Relaxed structures from a DFT study of these cases:
- TaCl5 adsorbed on methylated amorphous SiO2 (a model of SiOCH), with 2.8 Si-CH3 and 1.4 OH per nm²
- the reaction O-H* + TaCl5 → O-TaCl4* + HCl on methylated amorphous SiO2 (a model of SiOCH), with 2.8 Si-CH3 and 1.4 OH per nm²

They can include metastable forms and reference structures, such as a clean host or a free molecule. Learned potentials proposed many of the starting structures, and made any amorphous part.

A slab (C4Cl5H20O56Si29Ta), relaxed in r2SCAN+rVV10 with the first 34 atoms held:
115
Lattice="12.0481 0 0 -0.1842 12.0409 0 0 0 30" pbc="T T F"
H 6.495 8.504 6
H 1.397 2.37 6.221
H 5.891 4.253 6.189
H 11.44 11.547 6.236
O 0.269 11.59 6.618
O 0.771 2.226 6.933
O 8.161 3.645 7.092
H 10.634 4.226 7.212
Si 6.606 3.958 7.436
Si 6.571 8.685 7.449
Si 0.771 0.764 7.654
O 7.192 10.182 7.744
H 2.94 4.14 7.884
Si 9.444 3.98 8.027
O 5.941 2.668 8.148
O 7.549 7.546 8.092
O 5.076 8.57 8.086
O 2.237 0.405 8.21
O 6.488 5.182 8.481
O 9.145 0.083 8.704
O 11.695 0.874 8.784
O 9.067 5.368 8.81
O 3.884 10.753 8.875
O 9.703 2.679 8.951
Si 7.654 6.183 8.968
Si 7.948 10.878 9
Si 3.326 0.06 9.346
Si 10.2 1.178 9.301
Si 4.285 9.267 9.312
O 8.806 9.659 9.647
O 2.968 8.441 9.835
O 6.863 11.426 10.101
O 5.329 9.28 10.562
O 2.308 11.819 10.685
Si 3.021 4.299 9.329
O 3.011 5.893 9.468
O 4.47 1.165 9.661
Si 5.366 2.513 9.669
O 4.39 3.748 9.99
O 1.811 3.588 10.144
O 7.31 6.457 10.517
Si 2.846 7.023 10.581
O 6.535 2.613 10.81
O 10.33 1.095 10.903
Si 9.195 9.48 11.217
O 1.402 6.787 11.285
O 11.727 3.282 11.522
O 10.666 10.04 11.506
O 4.133 7.031 11.582
Si 1.301 3.318 11.658
O 9.018 7.966 11.717
Si 7.089 11.469 11.715
Si 10.465 2.36 11.901
O 9.032 3.163 11.862
Si 4.968 8.4 11.918
Si 7.575 2.406 12.038
Si 7.675 7.086 11.955
Si 2.002 0.287 12.134
O 7.95 0.843 12.067
O 8.166 10.347 12.099
O 1.946 1.924 12.217
O 0.311 11.827 12.351
O 6.408 7.96 12.512
O 1.691 4.571 12.637
O 5.856 11.283 12.738
Si 1.155 6.119 12.752
Si 11.43 10.602 12.81
O 3.983 9.255 12.863
O 8.004 5.963 13.042
O 0.25 9.351 13.326
O 2.731 11.613 13.261
O 10.773 1.84 13.394
O 11.699 6.109 13.361
O 7.069 2.754 13.537
H 9.184 3.901 13.729
O 1.93 7.171 13.731
O 10.402 11.263 13.915
Si 3.356 10.277 13.959
Si 1.135 8.467 14.366
Si 5.964 11.24 14.407
Si 10.291 0.728 14.453
O 9.15 4.267 14.622
Si 8.499 5.772 14.587
H 7.063 9.105 14.61
H 8.274 10.371 14.77
O 6.246 0.717 14.931
O 8.789 1.059 14.866
Si 7.36 1.886 14.927
Si 11.308 6.458 14.948
O 2.277 9.481 14.873
O 4.529 10.721 14.946
O 9.719 6.793 14.961
C 7.254 10.095 15.026
O 0.076 7.82 15.398
H 12.014 1.654 15.549
H 6.226 5.486 15.457
C 7.103 6.069 15.74
H 6.831 7.126 15.704
O 11.309 1.021 15.751
H 11.337 4.159 15.808
H 0.869 4.955 15.997
C 11.835 5.094 16.061
H 7.171 10.034 16.113
C 7.163 2.797 16.498
H 6.206 3.318 16.525
H 7.966 3.496 16.701
H 7.362 5.832 16.773
H 11.6 5.327 17.102
Cl 0.567 10.779 17.246
H 7.154 2.047 17.293
Cl 1.348 1.945 17.558
Cl 9.426 11.38 17.565
Ta 11.547 0.553 17.962
Cl 10.253 2.466 18.299
Cl 11.854 0.151 20.16

A slab (C4Cl5H20O56Si29Ta), relaxed in r2SCAN+rVV10 with the first 34 atoms held:
115
Lattice="12.0481 0 0 -0.1842 12.0409 0 0 0 30" pbc="T T F"
H 6.495 8.504 6
H 1.397 2.37 6.221
H 5.891 4.253 6.189
H 11.44 11.547 6.236
O 0.269 11.59 6.618
O 0.771 2.226 6.933
O 8.161 3.645 7.092
H 10.634 4.226 7.212
Si 6.606 3.958 7.436
Si 6.571 8.685 7.449
Si 0.771 0.764 7.654
O 7.192 10.182 7.744
H 2.94 4.14 7.884
Si 9.444 3.98 8.027
O 5.941 2.668 8.148
O 7.549 7.546 8.092
O 5.076 8.57 8.086
O 2.237 0.405 8.21
O 6.488 5.182 8.481
O 9.145 0.083 8.704
O 11.695 0.874 8.784
O 9.067 5.368 8.81
O 3.884 10.753 8.875
O 9.703 2.679 8.951
Si 7.654 6.183 8.968
Si 7.948 10.878 9
Si 3.326 0.06 9.346
Si 10.2 1.178 9.301
Si 4.285 9.267 9.312
O 8.806 9.659 9.647
O 2.968 8.441 9.835
O 6.863 11.426 10.101
O 5.329 9.28 10.562
O 2.308 11.819 10.685
Si 3.013 4.299 9.33
O 3.017 5.893 9.469
O 4.474 1.163 9.663
Si 5.366 2.515 9.669
O 4.378 3.742 9.992
O 1.794 3.602 10.144
O 7.306 6.466 10.516
Si 2.851 7.024 10.58
O 6.537 2.638 10.805
O 10.324 1.084 10.903
Si 9.198 9.485 11.215
O 1.408 6.787 11.286
O 11.724 3.254 11.546
O 10.675 10.033 11.488
O 4.133 7.036 11.587
Si 1.294 3.313 11.66
O 9.017 7.971 11.721
Si 7.091 11.473 11.715
Si 10.467 2.323 11.936
O 9.044 3.154 11.881
Si 4.97 8.403 11.92
O 7.934 0.854 12.046
Si 7.576 2.418 12.034
Si 7.673 7.093 11.952
Si 2.005 0.292 12.131
O 8.173 10.356 12.099
O 1.968 1.927 12.204
O 0.315 11.833 12.331
O 6.409 7.968 12.518
O 1.687 4.568 12.64
Si 1.156 6.115 12.748
Si 11.442 10.602 12.789
O 5.865 11.29 12.753
O 3.986 9.257 12.87
O 7.998 5.963 13.033
O 11.695 6.123 13.347
O 0.291 9.351 13.275
O 2.733 11.617 13.262
O 10.767 1.798 13.42
O 7.054 2.76 13.532
H 9.223 3.898 13.714
O 1.933 7.158 13.738
O 10.435 11.232 13.912
Si 3.354 10.281 13.96
Si 1.139 8.468 14.341
Si 5.957 11.268 14.42
Si 10.302 0.69 14.51
O 9.176 4.274 14.604
Si 8.501 5.764 14.571
H 7.023 9.13 14.743
H 8.264 10.377 14.719
O 8.743 0.985 14.782
Si 7.373 1.87 14.902
Si 11.3 6.476 14.928
O 2.274 9.481 14.876
O 6.198 0.751 14.952
O 9.709 6.8 14.955
O 4.523 10.729 14.955
Cl 3.211 2.661 15.119
C 7.26 10.146 15.064
H 6.226 5.461 15.433
O 0.058 7.851 15.372
C 7.104 6.036 15.731
H 6.831 7.094 15.718
H 11.457 4.157 15.751
O 11.057 0.911 15.916
H 0.899 5.083 16.043
C 11.854 5.127 16.049
H 11.932 0.538 16.066
H 7.246 10.173 16.156
C 7.312 2.777 16.492
H 6.436 3.42 16.57
Cl 2.039 0.039 16.675
H 8.207 3.369 16.662
H 7.361 5.775 16.757
H 11.545 5.328 17.077
H 7.239 2.023 17.279
Ta 2.998 2.088 17.289
Cl 3.936 4.103 17.947
Cl 4.639 0.945 18.35
Cl 1.087 2.613 18.381

A slab (C4Cl5H20O56Si29Ta), relaxed in r2SCAN+rVV10 with the first 34 atoms held:
115
Lattice="12.0481 0 0 -0.1842 12.0409 0 0 0 30" pbc="T T F"
H 6.495 8.504 6
H 1.397 2.37 6.221
H 5.891 4.253 6.189
H 11.44 11.547 6.236
O 0.269 11.59 6.618
O 0.771 2.226 6.933
O 8.161 3.645 7.092
H 10.634 4.226 7.212
Si 6.606 3.958 7.436
Si 6.571 8.685 7.449
Si 0.771 0.764 7.654
O 7.192 10.182 7.744
H 2.94 4.14 7.884
Si 9.444 3.98 8.027
O 5.941 2.668 8.148
O 7.549 7.546 8.092
O 5.076 8.57 8.086
O 2.237 0.405 8.21
O 6.488 5.182 8.481
O 9.145 0.083 8.704
O 11.695 0.874 8.784
O 9.067 5.368 8.81
O 3.884 10.753 8.875
O 9.703 2.679 8.951
Si 7.654 6.183 8.968
Si 7.948 10.878 9
Si 3.326 0.06 9.346
Si 10.2 1.178 9.301
Si 4.285 9.267 9.312
O 8.806 9.659 9.647
O 2.968 8.441 9.835
O 6.863 11.426 10.101
O 5.329 9.28 10.562
O 2.308 11.819 10.685
Si 3.019 4.298 9.329
O 3.021 5.893 9.461
O 4.472 1.163 9.66
Si 5.365 2.513 9.667
O 4.385 3.744 9.991
O 1.805 3.593 10.145
O 7.31 6.46 10.518
Si 2.852 7.021 10.575
O 6.539 2.618 10.8
O 10.332 1.098 10.906
Si 9.2 9.48 11.214
O 1.404 6.779 11.27
O 11.731 3.275 11.541
O 10.677 10.031 11.491
O 4.136 7.03 11.579
Si 1.306 3.315 11.662
O 9.02 7.967 11.718
Si 7.091 11.468 11.716
Si 10.464 2.357 11.913
O 9.033 3.164 11.862
Si 4.969 8.4 11.918
Si 7.574 2.41 12.03
Si 7.675 7.09 11.954
Si 2.007 0.287 12.136
O 7.944 0.846 12.062
O 8.176 10.353 12.096
O 1.956 1.922 12.214
O 0.315 11.824 12.348
O 6.41 7.965 12.515
O 1.7 4.571 12.637
Si 1.161 6.117 12.739
O 5.862 11.273 12.742
Si 11.43 10.601 12.799
O 3.979 9.251 12.862
O 8.004 5.968 13.042
O 11.703 6.107 13.345
O 0.235 9.35 13.338
O 2.737 11.61 13.261
O 10.752 1.848 13.417
O 7.058 2.764 13.523
H 9.157 3.9 13.74
O 1.934 7.174 13.712
O 10.38 11.266 13.877
Si 3.355 10.273 13.961
Si 10.26 0.711 14.447
Si 1.137 8.461 14.36
Si 5.958 11.251 14.412
O 9.129 4.271 14.632
Si 8.495 5.784 14.589
H 7.051 9.128 14.731
H 8.275 10.387 14.711
O 8.749 1.041 14.844
O 6.203 0.737 14.916
Si 7.333 1.891 14.913
Si 11.314 6.447 14.931
O 2.273 9.477 14.872
O 4.531 10.708 14.949
O 9.729 6.793 14.955
C 7.273 10.147 15.053
H 6.207 5.579 15.443
O 0.098 7.791 15.397
H 11.31 4.146 15.748
C 7.11 6.111 15.745
H 6.888 7.18 15.739
O 11.226 0.931 15.796
H 11.564 1.836 15.887
H 0.855 4.907 15.97
C 11.823 5.064 16.029
H 7.262 10.175 16.145
H 6.277 3.489 16.416
C 7.14 2.825 16.472
H 8.019 3.402 16.745
H 7.354 5.834 16.771
Cl 10.559 10.163 16.873
H 11.582 5.282 17.071
Cl 1.436 11.662 17.13
H 6.943 2.096 17.26
Ta 11.52 0.037 17.902
Cl 9.304 0.675 18.274
Cl 0.093 2.277 18.256
Cl 11.689 11.288 19.984

A slab (C4Cl5H20O56Si29Ta), relaxed in r2SCAN+rVV10 with the first 34 atoms held:
115
Lattice="12.0481 0 0 -0.1842 12.0409 0 0 0 30" pbc="T T F"
H 6.495 8.504 6
H 1.397 2.37 6.221
H 5.891 4.253 6.189
H 11.44 11.547 6.236
O 0.269 11.59 6.618
O 0.771 2.226 6.933
O 8.161 3.645 7.092
H 10.634 4.226 7.212
Si 6.606 3.958 7.436
Si 6.571 8.685 7.449
Si 0.771 0.764 7.654
O 7.192 10.182 7.744
H 2.94 4.14 7.884
Si 9.444 3.98 8.027
O 5.941 2.668 8.148
O 7.549 7.546 8.092
O 5.076 8.57 8.086
O 2.237 0.405 8.21
O 6.488 5.182 8.481
O 9.145 0.083 8.704
O 11.695 0.874 8.784
O 9.067 5.368 8.81
O 3.884 10.753 8.875
O 9.703 2.679 8.951
Si 7.654 6.183 8.968
Si 7.948 10.878 9
Si 3.326 0.06 9.346
Si 10.2 1.178 9.301
Si 4.285 9.267 9.312
O 8.806 9.659 9.647
O 2.968 8.441 9.835
O 6.863 11.426 10.101
O 5.329 9.28 10.562
O 2.308 11.819 10.685
Si 3.016 4.3 9.33
O 3.022 5.895 9.467
O 4.474 1.162 9.662
Si 5.366 2.513 9.669
O 4.381 3.742 9.992
O 1.798 3.606 10.147
O 7.306 6.462 10.516
Si 2.852 7.023 10.58
O 6.535 2.625 10.809
O 10.324 1.088 10.903
Si 9.201 9.481 11.213
O 1.408 6.786 11.282
O 11.723 3.262 11.538
O 10.679 10.026 11.48
O 4.134 7.035 11.586
Si 1.294 3.317 11.661
O 9.018 7.967 11.719
Si 7.093 11.47 11.715
Si 10.464 2.334 11.926
O 9.038 3.158 11.871
Si 4.97 8.403 11.92
Si 7.577 2.413 12.035
Si 7.674 7.09 11.952
Si 2.001 0.293 12.13
O 7.94 0.848 12.062
O 8.173 10.35 12.096
O 1.964 1.929 12.202
O 0.309 11.836 12.328
O 6.41 7.965 12.517
O 1.681 4.571 12.644
Si 1.154 6.12 12.747
O 5.865 11.284 12.749
Si 11.435 10.605 12.784
O 3.986 9.258 12.871
O 8.002 5.961 13.035
O 11.69 6.13 13.342
O 0.28 9.359 13.287
O 2.73 11.615 13.259
O 10.758 1.82 13.417
O 7.064 2.759 13.535
H 9.216 3.892 13.732
O 1.927 7.167 13.735
O 10.398 11.239 13.876
Si 3.353 10.283 13.96
Si 1.136 8.477 14.346
Si 5.963 11.258 14.415
Si 10.317 0.691 14.493
O 9.168 4.272 14.619
Si 8.498 5.767 14.576
H 7.048 9.122 14.711
H 8.273 10.383 14.725
O 8.778 1.03 14.842
O 6.226 0.737 14.947
Si 7.377 1.878 14.911
Si 11.301 6.482 14.925
O 2.273 9.486 14.878
O 9.71 6.798 14.959
O 4.526 10.732 14.951
C 7.267 10.135 15.053
Cl 3.188 2.412 15.165
H 6.22 5.471 15.433
O 0.057 7.852 15.375
H 11.449 4.162 15.708
C 7.097 6.048 15.729
H 6.825 7.105 15.707
O 11.248 0.762 15.812
H 0.902 5.061 16.016
C 11.858 5.119 16.03
H 7.237 10.143 16.145
H 11.149 1.497 16.42
C 7.252 2.792 16.494
H 6.338 3.384 16.556
H 8.104 3.44 16.677
H 7.348 5.795 16.76
Cl 1.999 11.93 16.994
H 11.557 5.304 17.063
H 7.206 2.041 17.286
Ta 2.912 2.033 17.369
Cl 3.618 4.209 17.84
Cl 0.9 2.533 18.332
Cl 4.641 1.231 18.605

A slab (C4Cl5H20O56Si29Ta), relaxed in r2SCAN+rVV10 with the first 34 atoms held:
115
Lattice="12.0481 0 0 -0.1842 12.0409 0 0 0 30" pbc="T T F"
H 6.495 8.504 6
H 1.397 2.37 6.221
H 5.891 4.253 6.189
H 11.44 11.547 6.236
O 0.269 11.59 6.618
O 0.771 2.226 6.933
O 8.161 3.645 7.092
H 10.634 4.226 7.212
Si 6.606 3.958 7.436
Si 6.571 8.685 7.449
Si 0.771 0.764 7.654
O 7.192 10.182 7.744
H 2.94 4.14 7.884
Si 9.444 3.98 8.027
O 5.941 2.668 8.148
O 7.549 7.546 8.092
O 5.076 8.57 8.086
O 2.237 0.405 8.21
O 6.488 5.182 8.481
O 9.145 0.083 8.704
O 11.695 0.874 8.784
O 9.067 5.368 8.81
O 3.884 10.753 8.875
O 9.703 2.679 8.951
Si 7.654 6.183 8.968
Si 7.948 10.878 9
Si 3.326 0.06 9.346
Si 10.2 1.178 9.301
Si 4.285 9.267 9.312
O 8.806 9.659 9.647
O 2.968 8.441 9.835
O 6.863 11.426 10.101
O 5.329 9.28 10.562
O 2.308 11.819 10.685
Si 3.01 4.297 9.331
O 3.005 5.892 9.467
O 4.473 1.164 9.662
Si 5.365 2.516 9.67
O 4.38 3.745 9.989
O 1.797 3.597 10.153
O 7.311 6.464 10.517
Si 2.85 7.022 10.579
O 6.535 2.632 10.808
O 10.326 1.087 10.904
Si 9.204 9.485 11.213
O 1.412 6.795 11.297
O 10.679 10.038 11.484
O 11.727 3.257 11.554
O 4.142 7.026 11.575
Si 1.299 3.316 11.671
O 9.026 7.971 11.719
Si 7.09 11.466 11.716
Si 10.466 2.328 11.935
O 9.04 3.153 11.872
Si 4.977 8.392 11.912
Si 7.576 2.415 12.036
Si 7.684 7.091 11.953
Si 2.006 0.297 12.13
O 7.926 0.849 12.059
O 8.177 10.353 12.098
O 1.97 1.929 12.216
O 0.32 11.831 12.348
O 6.416 7.963 12.516
O 1.693 4.575 12.645
Si 1.165 6.122 12.76
Si 11.436 10.603 12.793
O 5.864 11.261 12.751
O 3.985 9.236 12.865
O 8.012 5.966 13.037
O 2.755 11.616 13.241
O 0.272 9.347 13.288
O 10.753 1.808 13.423
O 11.707 6.125 13.367
O 7.067 2.763 13.536
H 9.216 3.889 13.74
O 1.94 7.175 13.746
Si 3.36 10.277 13.934
O 10.413 11.228 13.906
Si 1.135 8.477 14.351
Si 5.962 11.253 14.417
Si 10.313 0.692 14.511
O 9.175 4.277 14.624
Si 8.51 5.771 14.579
H 7.031 9.116 14.748
H 8.265 10.369 14.736
O 8.758 0.998 14.815
O 6.206 0.737 14.925
Si 7.371 1.865 14.905
Si 11.31 6.474 14.949
O 2.266 9.512 14.867
O 9.719 6.805 14.965
O 4.521 10.711 14.951
C 7.259 10.133 15.072
H 6.235 5.472 15.435
O 0.07 7.85 15.392
C 7.11 6.051 15.733
H 6.837 7.108 15.718
H 11.429 4.162 15.786
O 11.177 0.915 15.854
H 0.889 5.053 16.068
C 11.847 5.125 16.075
H 7.232 10.16 16.165
H 11.661 0.184 16.251
Cl 2.608 0.858 16.305
C 7.247 2.77 16.493
H 6.33 3.356 16.551
H 8.102 3.413 16.68
H 7.367 5.792 16.76
H 11.542 5.341 17.102
H 7.2 2.013 17.28
Cl 0.562 10.583 17.56
Cl 3.458 9.194 17.909
Ta 2.75 11.353 17.939
Cl 5.125 0.016 18.167
Cl 2.383 0.045 19.994

A slab (C4Cl5H20O56Si29Ta), relaxed in r2SCAN+rVV10 with the first 34 atoms held:
115
Lattice="12.0481 0 0 -0.1842 12.0409 0 0 0 30" pbc="T T F"
H 6.495 8.504 6
H 1.397 2.37 6.221
H 5.891 4.253 6.189
H 11.44 11.547 6.236
O 0.269 11.59 6.618
O 0.771 2.226 6.933
O 8.161 3.645 7.092
H 10.634 4.226 7.212
Si 6.606 3.958 7.436
Si 6.571 8.685 7.449
Si 0.771 0.764 7.654
O 7.192 10.182 7.744
H 2.94 4.14 7.884
Si 9.444 3.98 8.027
O 5.941 2.668 8.148
O 7.549 7.546 8.092
O 5.076 8.57 8.086
O 2.237 0.405 8.21
O 6.488 5.182 8.481
O 9.145 0.083 8.704
O 11.695 0.874 8.784
O 9.067 5.368 8.81
O 3.884 10.753 8.875
O 9.703 2.679 8.951
Si 7.654 6.183 8.968
Si 7.948 10.878 9
Si 3.326 0.06 9.346
Si 10.2 1.178 9.301
Si 4.285 9.267 9.312
O 8.806 9.659 9.647
O 2.968 8.441 9.835
O 6.863 11.426 10.101
O 5.329 9.28 10.562
O 2.308 11.819 10.685
Si 3.018 4.298 9.329
O 3.018 5.893 9.464
O 4.472 1.164 9.66
Si 5.365 2.513 9.667
O 4.385 3.745 9.991
O 1.804 3.593 10.145
O 7.309 6.461 10.517
Si 2.851 7.022 10.577
O 6.537 2.618 10.802
O 10.331 1.097 10.906
Si 9.201 9.48 11.214
O 1.404 6.781 11.275
O 11.73 3.273 11.541
O 10.677 10.032 11.492
O 4.136 7.031 11.581
Si 1.305 3.315 11.662
O 9.02 7.967 11.718
Si 7.092 11.468 11.715
Si 10.463 2.356 11.913
O 9.033 3.165 11.859
Si 4.969 8.401 11.918
Si 7.575 2.41 12.031
Si 7.674 7.091 11.954
Si 2.007 0.288 12.136
O 7.945 0.847 12.063
O 8.177 10.353 12.096
O 1.958 1.924 12.214
O 0.313 11.829 12.347
O 6.41 7.967 12.515
O 1.696 4.571 12.638
Si 1.159 6.117 12.743
O 5.862 11.274 12.741
Si 11.433 10.602 12.798
O 3.98 9.253 12.862
O 7.999 5.967 13.042
O 11.701 6.108 13.35
O 0.246 9.353 13.329
O 2.735 11.61 13.261
O 10.747 1.846 13.417
O 7.065 2.763 13.526
H 9.159 3.904 13.74
O 1.933 7.171 13.719
O 10.386 11.262 13.882
Si 3.355 10.274 13.96
Si 10.264 0.709 14.45
Si 1.138 8.463 14.359
Si 5.959 11.252 14.41
O 9.133 4.276 14.631
Si 8.493 5.786 14.587
H 8.271 10.369 14.697
H 7.033 9.124 14.752
O 6.204 0.739 14.914
O 8.753 1.032 14.853
Si 7.338 1.887 14.914
Si 11.308 6.458 14.934
O 2.278 9.474 14.872
O 4.53 10.712 14.949
O 9.722 6.803 14.95
C 7.271 10.145 15.054
H 6.205 5.581 15.444
O 0.09 7.805 15.394
C 7.11 6.107 15.748
O 11.24 0.941 15.79
H 11.286 4.167 15.778
H 6.892 7.176 15.756
H 11.6 1.839 15.854
H 0.84 4.914 15.982
C 11.811 5.083 16.044
H 7.272 10.191 16.146
H 6.283 3.485 16.418
C 7.147 2.822 16.473
H 8.026 3.4 16.742
H 7.357 5.816 16.77
Cl 10.496 10.214 16.919
H 11.577 5.317 17.085
Cl 1.437 11.599 17.09
H 6.953 2.095 17.262
Ta 11.558 0.071 17.901
Cl 0.238 2.286 18.203
Cl 9.385 0.813 18.321
Cl 11.743 11.335 19.985

A slab (C4H20O56Si29), relaxed in r2SCAN+rVV10 with the first 34 atoms held:
109
Lattice="12.0481 0 0 -0.1842 12.0409 0 0 0 30" pbc="T T F"
H 6.495 8.504 6
H 1.397 2.37 6.221
H 5.891 4.253 6.189
H 11.44 11.547 6.236
O 0.269 11.59 6.618
O 0.771 2.226 6.933
O 8.161 3.645 7.092
H 10.634 4.226 7.212
Si 6.606 3.958 7.436
Si 6.571 8.685 7.449
Si 0.771 0.764 7.654
O 7.192 10.182 7.744
H 2.94 4.14 7.884
Si 9.444 3.98 8.027
O 5.941 2.668 8.148
O 7.549 7.546 8.092
O 5.076 8.57 8.086
O 2.237 0.405 8.21
O 6.488 5.182 8.481
O 9.145 0.083 8.704
O 11.695 0.874 8.784
O 9.067 5.368 8.81
O 3.884 10.753 8.875
O 9.703 2.679 8.951
Si 7.654 6.183 8.968
Si 7.948 10.878 9
Si 3.326 0.06 9.346
Si 10.2 1.178 9.301
Si 4.285 9.267 9.312
O 8.806 9.659 9.647
O 2.968 8.441 9.835
O 6.863 11.426 10.101
O 5.329 9.28 10.562
O 2.308 11.819 10.685
Si 3.014 4.298 9.331
O 3.012 5.893 9.469
O 4.473 1.163 9.661
Si 5.366 2.514 9.669
O 4.383 3.745 9.99
O 1.801 3.598 10.151
O 7.307 6.464 10.516
Si 2.851 7.024 10.581
O 6.536 2.626 10.808
O 10.323 1.086 10.904
Si 9.206 9.48 11.211
O 1.409 6.794 11.29
O 11.727 3.259 11.545
O 10.686 10.023 11.474
O 4.137 7.032 11.582
Si 1.299 3.314 11.668
O 9.02 7.968 11.72
Si 7.094 11.465 11.714
Si 10.465 2.332 11.927
O 9.039 3.156 11.869
Si 4.969 8.402 11.919
Si 7.577 2.413 12.035
Si 7.675 7.092 11.952
Si 2.006 0.292 12.134
O 7.929 0.847 12.069
O 8.183 10.354 12.094
O 1.966 1.928 12.214
O 0.316 11.83 12.334
O 6.41 7.966 12.518
O 1.683 4.575 12.644
O 5.865 11.257 12.741
Si 1.157 6.123 12.752
Si 11.436 10.601 12.782
O 3.975 9.247 12.869
O 8.004 5.963 13.034
O 0.272 9.35 13.29
O 2.739 11.615 13.259
O 10.753 1.815 13.418
O 11.694 6.129 13.352
O 7.073 2.765 13.537
H 9.201 3.884 13.744
O 1.929 7.169 13.744
O 10.392 11.232 13.871
Si 3.353 10.279 13.96
Si 1.135 8.478 14.352
Si 5.964 11.244 14.407
Si 10.316 0.682 14.49
O 9.168 4.276 14.627
Si 8.499 5.77 14.575
H 8.275 10.363 14.688
O 8.779 1.027 14.849
H 7.043 9.112 14.761
O 6.223 0.729 14.917
Si 7.371 1.868 14.905
Si 11.3 6.482 14.931
O 2.265 9.497 14.883
O 4.533 10.711 14.949
O 9.709 6.803 14.961
C 7.277 10.136 15.054
H 6.227 5.46 15.428
O 0.061 7.848 15.386
H 11.437 4.162 15.696
C 7.095 6.051 15.724
H 6.81 7.104 15.69
O 11.255 0.745 15.807
C 11.837 5.115 16.042
H 0.88 5.057 16.058
H 7.281 10.188 16.146
H 11.202 1.525 16.362
C 7.216 2.772 16.493
H 6.301 3.363 16.529
H 8.064 3.418 16.701
H 7.348 5.811 16.757
H 11.5 5.29 17.066
H 7.147 2.016 17.278

A slab (C4Cl4H19O56Si29Ta), relaxed in r2SCAN+rVV10 with the first 34 atoms held:
113
Lattice="12.0481 0 0 -0.1842 12.0409 0 0 0 30" pbc="T T F"
H 6.495 8.504 6
H 1.397 2.37 6.221
H 5.891 4.253 6.189
H 11.44 11.547 6.236
O 0.269 11.59 6.618
O 0.771 2.226 6.933
O 8.161 3.645 7.092
H 10.634 4.226 7.212
Si 6.606 3.958 7.436
Si 6.571 8.685 7.449
Si 0.771 0.764 7.654
O 7.192 10.182 7.744
H 2.94 4.14 7.884
Si 9.444 3.98 8.027
O 5.941 2.668 8.148
O 7.549 7.546 8.092
O 5.076 8.57 8.086
O 2.237 0.405 8.21
O 6.488 5.182 8.481
O 9.145 0.083 8.704
O 11.695 0.874 8.784
O 9.067 5.368 8.81
O 3.884 10.753 8.875
O 9.703 2.679 8.951
Si 7.654 6.183 8.968
Si 7.948 10.878 9
Si 3.326 0.06 9.346
Si 10.2 1.178 9.301
Si 4.285 9.267 9.312
O 8.806 9.659 9.647
O 2.968 8.441 9.835
O 6.863 11.426 10.101
O 5.329 9.28 10.562
O 2.308 11.819 10.685
Si 3.016 4.298 9.329
O 3.017 5.893 9.462
O 4.472 1.163 9.661
Si 5.364 2.514 9.667
O 4.384 3.745 9.991
O 1.804 3.595 10.148
O 7.311 6.462 10.517
Si 2.852 7.021 10.576
O 6.54 2.624 10.799
O 10.328 1.093 10.906
Si 9.202 9.481 11.213
O 1.407 6.786 11.277
O 11.731 3.268 11.543
O 10.679 10.034 11.485
O 4.139 7.028 11.578
Si 1.305 3.317 11.666
O 9.02 7.969 11.72
Si 7.091 11.467 11.715
Si 10.467 2.348 11.917
O 9.036 3.159 11.869
Si 4.97 8.398 11.917
Si 7.572 2.414 12.031
Si 7.677 7.089 11.955
Si 2.009 0.29 12.136
O 7.934 0.848 12.065
O 8.18 10.356 12.097
O 1.963 1.925 12.213
O 0.316 11.831 12.348
O 6.411 7.965 12.516
O 1.695 4.575 12.638
Si 1.157 6.122 12.743
O 5.863 11.262 12.741
Si 11.433 10.604 12.792
O 3.975 9.245 12.862
O 8.005 5.962 13.038
O 11.695 6.121 13.337
O 0.25 9.353 13.317
O 2.742 11.61 13.257
O 10.758 1.832 13.416
O 7.048 2.77 13.522
H 9.198 3.889 13.734
O 1.929 7.175 13.724
O 10.387 11.256 13.881
Si 3.353 10.27 13.958
Si 10.257 0.709 14.448
Si 1.13 8.468 14.359
Si 5.956 11.249 14.409
O 9.142 4.257 14.626
Si 8.498 5.763 14.583
H 7.07 9.133 14.73
H 8.28 10.404 14.743
O 8.737 1.033 14.829
O 6.191 0.739 14.908
Si 7.327 1.889 14.903
Si 11.31 6.449 14.928
O 2.265 9.488 14.877
O 4.531 10.7 14.948
O 9.72 6.781 14.958
C 7.274 10.152 15.065
O 0.07 7.815 15.386
H 6.227 5.472 15.45
H 11.442 4.123 15.705
C 7.1 6.061 15.733
H 6.821 7.116 15.691
O 11.13 0.878 15.832
H 0.907 5.008 15.988
C 11.864 5.077 16.015
H 7.236 10.167 16.157
C 7.162 2.786 16.488
H 6.21 3.314 16.538
H 7.974 3.477 16.685
H 7.358 5.83 16.767
H 11.574 5.257 17.051
H 7.158 2.029 17.277
Cl -0.005 10.481 17.257
Ta 11.335 0.55 17.632
Cl 10.417 2.604 18.256
Cl 1.283 1.211 18.532
Cl 9.369 11.577 18.658
